Relaxed structures from a DFT study of an ordered monolayer of the carboxylic acid C5H10O2 (R-COOH → RCOO* + ½ H2, R = butyl) on bare Ru(0001)

They can include metastable forms, forms that only their symmetry keeps from distorting, and reference structures, such as a clean host or a free molecule. Many lattices were held, and may come from another functional. Learned potentials proposed many of the starting structures, and made any amorphous part.

A slab (5 C, 9 H, 2 O and 12 Ru atoms), relaxed in rev-vdW-DF2 with the first 6 atoms held:
28
Lattice="-4.0455 -2.3357 0 0 -4.6713 0 0 0 36" pbc="T T F"
Ru -2.697 -3.114 1
Ru 0 -3.114 1
Ru -1.349 -0.779 1
Ru -1.349 -3.893 3.126
Ru -2.697 -1.557 3.126
Ru 0 -1.557 3.126
Ru -4.043 -5.452 5.279
Ru -2.696 -3.116 5.274
Ru -1.343 -0.78 5.274
Ru -2.701 -6.227 7.346
Ru -4.042 -3.897 7.299
Ru -1.34 -3.893 7.352
O -2.902 -6.164 9.429
O -1.126 -3.814 9.451
C -4.032 -6.054 10.018
C -3.984 -5.694 11.484
H -3.913 -4.588 11.502
H -3.031 -6.064 11.894
H -2.055 -3.454 11.873
H -1.172 -4.909 12.348
C -1.118 -3.804 12.338
H -0.957 -2.168 13.731
C -0.993 -3.273 13.766
H -0.022 -3.589 14.186
H -3.098 -3.404 14.315
C -2.115 -3.718 14.698
H -2.134 -4.816 14.8
H -1.995 -3.293 15.707

A slab (10 C, 18 H, 4 O and 28 Ru atoms), relaxed in rev-vdW-DF2 with the first 14 atoms held:
60
Lattice="-9.4395 2.3357 0 0 -4.6713 0 0 0 36" pbc="T T F"
Ru -5.394 -3.114 1
Ru -2.697 -3.114 1
Ru 0 -3.114 1
Ru -6.742 -0.779 1
Ru -4.045 -0.779 1
Ru -1.349 -0.779 1
Ru -8.091 1.557 1
Ru -1.349 -3.893 3.126
Ru -8.091 -1.557 3.126
Ru -5.394 -1.557 3.126
Ru -2.697 -1.557 3.126
Ru 0 -1.557 3.126
Ru -6.742 0.779 3.126
Ru -4.045 0.779 3.126
Ru -5.396 -3.118 5.287
Ru -2.697 -3.112 5.27
Ru -9.437 -0.787 5.257
Ru -6.74 -0.778 5.272
Ru -4.044 -0.785 5.287
Ru -1.35 -0.783 5.268
Ru -8.088 1.555 5.265
Ru -1.296 -3.904 7.301
Ru -8.141 -1.566 7.305
Ru -9.437 0.773 7.311
Ru -4.01 0.788 7.35
Ru -2.67 -1.575 7.352
Ru -5.429 -1.543 7.359
Ru -6.77 0.763 7.354
O -2.596 -1.845 9.43
O -5.621 -1.383 9.439
O -6.776 0.57 9.428
O -3.777 0.891 9.429
C -3.063 -2.888 10.003
C -6.214 -0.415 10.022
H -1.57 -0.271 10.73
H -0.541 -3.508 10.823
C -1.348 -4.056 11.349
C -2.606 -3.171 11.412
C -6.352 -0.445 11.526
H -7.377 -0.811 11.73
H -5.317 -2.308 11.809
H -2.395 -2.226 11.935
H -6.336 0.596 11.885
H -3.404 -3.703 11.953
H -4.322 -0.887 12.091
H -9.415 0.638 12.055
H -8.291 1.997 12.061
C -5.331 -1.303 12.26
C -9.126 1.54 12.616
C -0.864 0.17 12.729
H -0.583 -3.622 13.337
H -1.698 -0.318 13.269
H -8.749 1.225 13.603
C -5.615 -1.396 13.76
H -6.585 -1.903 13.914
H -4.372 -3.152 14.138
H -5.738 -0.379 14.177
H -3.552 -1.605 14.439
C -4.517 -2.131 14.528
H -4.755 -2.214 15.6

A slab (10 C, 18 H, 4 O and 28 Ru atoms), relaxed in rev-vdW-DF2 with the first 14 atoms held:
60
Lattice="-5.394 -4.6713 0 1.3485 -7.007 0 0 0 36" pbc="T T F"
Ru -4.045 -10.121 1
Ru -2.697 -7.786 1
Ru 0 -7.786 1
Ru -4.045 -5.45 1
Ru -1.348 -5.45 1
Ru -2.697 -3.114 1
Ru 0 -3.114 1
Ru -4.045 -8.564 3.126
Ru -1.348 -8.564 3.126
Ru -2.697 -6.228 3.126
Ru 0 -6.228 3.126
Ru -4.045 -3.893 3.126
Ru -1.348 -3.893 3.126
Ru 0 -1.557 3.126
Ru -4.048 -10.118 5.273
Ru -2.693 -7.787 5.297
Ru 0.001 -7.792 5.279
Ru -4.043 -5.461 5.279
Ru -1.354 -5.453 5.268
Ru -2.69 -3.111 5.264
Ru 0.002 -3.115 5.262
Ru -4.045 -8.568 7.349
Ru 0.036 -6.264 7.308
Ru -4.082 -3.926 7.298
Ru -1.346 -3.897 7.343
Ru 0 -1.534 7.318
Ru -1.356 -8.586 7.37
Ru -2.69 -6.202 7.371
O -1.644 -8.788 9.446
O -3.898 -8.587 9.424
O -1.291 -4.072 9.412
O -2.442 -6.019 9.471
C -2.777 -8.689 10.029
C -1.668 -5.141 9.997
H 0.825 -6.093 10.437
H -0.398 -7.359 10.502
C 0.042 -6.532 11.082
H -4.282 -5.527 11.328
C -1.046 -5.465 11.334
C -2.813 -8.692 11.54
H -0.176 -2.042 11.464
H -0.62 -4.548 11.768
H -2.171 -2.463 11.827
H -3.85 -8.882 11.856
H -2.58 -7.66 11.857
H -3.431 -3.689 11.888
C -5.076 -5.887 12.003
H -1.812 -5.854 12.025
C -1.839 -9.666 12.201
C 0.676 -7.108 12.346
H -4.598 -6.3 12.908
H 1.181 -6.312 12.92
H -0.115 -7.5 13.009
C -1.871 -9.574 13.727
H -1.651 -8.535 14.036
H -2.894 -9.781 14.092
H -2.464 -4.571 14.143
H -1.2 -3.32 14.067
C -2.233 -3.523 14.398
H -2.26 -3.43 15.494

A slab (10 C, 18 H, 4 O and 28 Ru atoms), relaxed in rev-vdW-DF2 with the first 14 atoms held:
60
Lattice="-9.4395 2.3357 0 0 -4.6713 0 0 0 36" pbc="T T F"
Ru -5.394 -3.114 1
Ru -2.697 -3.114 1
Ru 0 -3.114 1
Ru -6.742 -0.779 1
Ru -4.045 -0.779 1
Ru -1.349 -0.779 1
Ru -8.091 1.557 1
Ru -1.349 -3.893 3.126
Ru -8.091 -1.557 3.126
Ru -5.394 -1.557 3.126
Ru -2.697 -1.557 3.126
Ru 0 -1.557 3.126
Ru -6.742 0.779 3.126
Ru -4.045 0.779 3.126
Ru -5.396 -3.113 5.27
Ru -2.696 -3.123 5.256
Ru -9.436 -0.775 5.272
Ru -6.74 -0.78 5.286
Ru -4.046 -0.781 5.267
Ru -1.342 -0.78 5.269
Ru -8.092 1.554 5.29
Ru -1.398 -3.904 7.301
Ru -5.367 -1.568 7.348
Ru -2.696 -1.561 7.311
Ru -3.994 0.769 7.299
Ru -0.028 -1.576 7.362
Ru -8.121 -1.546 7.351
Ru -6.709 0.792 7.357
O -5.285 -1.806 9.426
O -8.361 -1.456 9.416
O -6.465 0.927 9.432
O -0.138 -1.876 9.451
C -5.723 -2.864 9.992
C -9.087 -0.584 10.004
H -4.636 0.558 11.241
C -5.224 -3.186 11.381
H -3.602 -1.759 11.358
H -0.242 -4.261 11.523
C -9.417 -0.855 11.454
H -0.857 -2.59 11.736
H -7.33 -1.041 11.981
H -6.083 1.193 12.008
C -4.364 -2.13 12.067
H -4.985 -1.259 12.341
C -8.235 -0.549 12.381
H -8.039 0.539 12.355
H -3.029 -3.533 13.012
C -3.681 -2.693 13.315
H -2.102 -1.19 13.428
H -8.677 -2.08 13.843
C -8.478 -0.991 13.824
H -4.443 -3.13 13.989
C -2.863 -1.654 14.079
H -9.395 -0.506 14.207
H -6.383 -1.185 14.412
H -3.505 -0.846 14.464
C -7.299 -0.664 14.741
H -7.083 0.418 14.736
H -2.34 -2.104 14.938
H -7.498 -0.96 15.782

A slab (5 C, 9 H, 2 O and 16 Ru atoms), relaxed in rev-vdW-DF2 with the first 8 atoms held:
32
Lattice="-5.394 0 0 0 -4.6713 0 0 0 36" pbc="T T F"
Ru -2.697 -3.114 1
Ru 0 -3.114 1
Ru -4.045 -0.779 1
Ru -1.349 -0.779 1
Ru -4.045 -3.893 3.126
Ru -1.349 -3.893 3.126
Ru -2.697 -1.557 3.126
Ru 0 -1.557 3.126
Ru -5.392 -3.118 5.263
Ru -2.699 -3.131 5.269
Ru -4.045 -0.792 5.27
Ru -1.346 -0.791 5.265
Ru -1.313 -3.899 7.3
Ru -0.026 -1.573 7.307
Ru -4.051 -3.926 7.358
Ru -2.686 -1.563 7.363
O -3.97 -4.108 9.442
O -2.733 -1.342 9.461
C -3.298 -0.35 10.037
H -1.867 -3.109 11.159
H -0.951 -4.579 11.519
C -3.107 -0.182 11.522
C -1.851 -4.005 11.807
H -3.993 -4.335 11.918
H -3.027 -1.17 12.003
H -0.463 -1.872 12.928
C -1.777 -3.582 13.276
H -5.014 -3.331 13.492
H -2.688 -3.008 13.524
C -0.543 -2.742 13.602
H -1.799 -4.479 13.923
H -0.574 -2.369 14.638

A slab (5 C, 9 H, 2 O and 16 Ru atoms), relaxed in rev-vdW-DF2 with the first 8 atoms held:
32
Lattice="2.697 4.6713 0 -2.697 4.6713 0 0 0 36" pbc="T T F"
Ru 0 1.557 1
Ru -1.348 3.893 1
Ru 1.348 3.893 1
Ru 0 6.228 1
Ru 0 3.114 3.126
Ru -1.349 5.45 3.126
Ru 1.348 5.45 3.126
Ru 0 7.786 3.126
Ru -0.006 1.554 5.263
Ru -1.355 3.889 5.265
Ru 1.343 3.889 5.284
Ru -0.002 6.228 5.276
Ru -0.015 3.104 7.302
Ru -1.339 5.458 7.299
Ru 1.345 5.432 7.358
Ru -0.015 7.792 7.364
O 1.453 5.266 9.448
O -0.102 7.977 9.463
C 2.061 4.313 10.043
C 2.183 4.382 11.55
H -0.483 1.864 11.662
H -2.149 4.195 11.792
H 1.631 3.517 11.967
H 0.629 5.834 11.953
C 1.704 5.694 12.167
C 1.961 5.755 13.673
H -0.66 3.259 13.825
H 0.342 0.93 13.866
H 1.441 4.916 14.173
H 0.432 7.239 14.151
C -1.184 2.407 14.293
H -0.979 2.441 15.374

A slab (5 C, 9 H, 2 O and 16 Ru atoms), relaxed in rev-vdW-DF2 with the first 8 atoms held:
32
Lattice="-5.394 0 0 0 -4.6713 0 0 0 36" pbc="T T F"
Ru -2.697 -3.114 1
Ru 0 -3.114 1
Ru -4.045 -0.779 1
Ru -1.349 -0.779 1
Ru -4.045 -3.893 3.126
Ru -1.349 -3.893 3.126
Ru -2.697 -1.557 3.126
Ru 0 -1.557 3.126
Ru -5.391 -3.123 5.263
Ru -2.697 -3.125 5.27
Ru -4.042 -0.783 5.264
Ru -1.351 -0.795 5.27
Ru -4.075 -3.906 7.306
Ru -5.358 -1.562 7.302
Ru -1.341 -3.898 7.354
Ru -2.703 -1.587 7.367
O -1.431 -3.714 9.434
O -2.619 -1.782 9.468
C -2.02 -2.756 10.04
C -2.022 -2.813 11.55
H -0.33 -4.147 11.653
H -2.784 -3.565 11.833
H -5.309 -2.441 11.877
H -2.364 -1.839 11.939
C -0.665 -3.213 12.138
C -0.714 -3.404 13.654
H -4.387 -0.066 13.76
H -1.473 -4.171 13.896
H -3.999 -3.03 14.074
H -1.06 -2.47 14.137
C -4.756 -3.814 14.238
H -4.817 -3.998 15.321
